Relaxed point defects in Co3Pt5 (Cmmm)

Each is one defect in a periodic cell, named by the atoms that it adds and removes. Nearby atoms may have rearranged, and its site needn't be the most stable one. Unless it was free, the lattice is the bulk crystal's, which may come from another functional.

One Co vacancy (Co23Pt40, net moment 62.5 μB), relaxed in r2SCAN:
63
Lattice="7.6192 0 7.6276 -7.6192 -7.7133 0 -15.2384 -15.4266 -15.2553" pbc="T T T"
Co -19.064 -21.201 -13.348
Pt -17.236 -19.283 -13.348
Co -15.238 -17.318 -13.348
Pt -13.448 -15.412 -13.348
Co -19.048 -19.285 -11.442
Co -15.238 -15.444 -11.432
Pt -11.433 -15.419 -11.441
Co -15.238 -21.21 -9.522
Co -15.238 -17.359 -9.53
Pt -13.432 -15.426 -9.537
Co -11.429 -13.502 -9.535
Pt -9.622 -11.57 -9.534
Pt -13.345 -21.211 -7.617
Pt -13.333 -17.359 -7.62
Pt -9.528 -17.355 -7.619
Pt -11.425 -15.419 -7.628
Pt -13.337 -13.502 -7.626
Pt -9.512 -13.498 -7.617
Co -11.429 -11.572 -7.627
Pt -7.619 -11.586 -7.626
Pt -9.524 -9.646 -7.62
Co -7.619 -7.717 -7.625
Pt -13.247 -19.286 -5.721
Co -11.428 -17.364 -5.721
Pt -9.409 -15.412 -5.721
Co -11.413 -13.488 -5.721
Pt -9.61 -11.572 -5.721
Co -7.619 -9.653 -5.721
Pt -5.81 -7.724 -5.721
Pt -9.528 -17.355 -3.823
Pt -11.425 -15.419 -3.814
Pt -9.512 -13.498 -3.825
Pt -5.726 -13.498 -3.825
Pt -7.619 -11.586 -3.816
Pt -9.524 -9.646 -3.821
Pt -5.714 -9.646 -3.821
Co -7.619 -7.717 -3.816
Pt -5.718 -5.789 -3.815
Co -3.81 -3.859 -3.814
Pt -9.426 -15.426 -1.909
Co -7.619 -13.497 -1.92
Pt -5.617 -11.57 -1.908
Co -7.619 -9.645 -1.911
Co -3.81 -9.646 -1.907
Pt -5.812 -7.713 -1.905
Co -3.81 -5.789 -1.907
Pt -2.003 -3.857 -1.908
Pt -5.71 -9.642 0.009
Co -7.619 -7.73 -0.01
Pt -3.814 -7.705 0
Pt -1.901 -5.789 0.002
Co -3.809 -3.859 0
Pt 0 -3.86 0.001
Pt -5.621 -11.569 1.907
Co -3.811 -9.651 1.907
Pt -1.809 -7.724 1.907
Co 0 -5.801 1.907
Pt -1.901 -5.789 3.812
Pt 0 -3.86 3.813
Pt 1.909 -1.929 3.805
Pt -1.807 -7.713 5.723
Pt 2.003 -3.857 5.721
Co 3.81 -1.932 5.721

One Pt vacancy (Co24Pt39, net moment 64.3 μB), relaxed in r2SCAN:
63
Lattice="7.6192 0 7.6276 -7.6192 -7.7133 0 -15.2384 -15.4266 -15.2553" pbc="T T T"
Pt -17.241 -19.285 -13.349
Pt -17.137 -17.348 -11.434
Pt -13.34 -17.348 -11.449
Co -15.238 -15.427 -11.441
Pt -13.34 -13.505 -11.449
Co -11.429 -11.57 -11.441
Co -15.254 -17.345 -9.528
Pt -13.434 -15.427 -9.534
Co -11.429 -13.496 -9.54
Pt -9.621 -11.568 -9.534
Pt -13.338 -17.353 -7.628
Pt -11.429 -15.427 -7.628
Pt -9.52 -13.5 -7.628
Pt -7.619 -11.57 -7.628
Pt -13.236 -19.285 -5.721
Co -11.429 -17.357 -5.716
Pt -9.424 -15.427 -5.722
Co -11.429 -13.496 -5.716
Co -7.604 -13.508 -5.727
Pt -9.621 -11.568 -5.721
Co -7.634 -9.632 -5.727
Pt -5.815 -7.713 -5.722
Pt -9.518 -13.505 -3.807
Pt -7.619 -11.57 -3.814
Pt -9.518 -9.635 -3.821
Pt -5.72 -9.635 -3.807
Co -7.619 -7.713 -3.814
Pt -3.81 -7.713 -3.797
Pt -5.72 -5.791 -3.807
Co -3.81 -3.857 -3.814
Pt -9.485 -15.427 -1.869
Co -7.634 -13.508 -1.901
Pt -5.617 -11.568 -1.907
Co -7.604 -9.632 -1.901
Co -3.81 -9.629 -1.88
Pt -5.754 -7.713 -1.869
Co -3.81 -5.797 -1.88
Pt -2.002 -3.858 -1.907
Pt -5.719 -13.5 0
Co -3.81 -11.563 0
Pt -5.674 -9.624 0
Pt -1.946 -9.624 0
Co -7.584 -7.713 0
Co -0.035 -7.713 0
Pt -5.674 -5.803 0
Pt -1.946 -5.803 0
Co -3.81 -3.863 0
Pt 0 -3.857 0
Pt -1.901 -1.926 0
Pt -5.617 -11.568 1.907
Co -3.81 -9.629 1.88
Pt -1.866 -7.713 1.869
Co -3.81 -5.797 1.88
Co -0.015 -5.795 1.901
Co 0.015 -1.919 1.901
Pt 1.866 0 1.869
Pt -3.81 -7.713 3.797
Pt -1.899 -5.791 3.807
Pt 0 -3.857 3.814
Pt -1.805 -7.713 5.722
Co 0.015 -5.795 5.727
Pt 2.002 -3.858 5.721
Co 3.81 -1.93 5.716
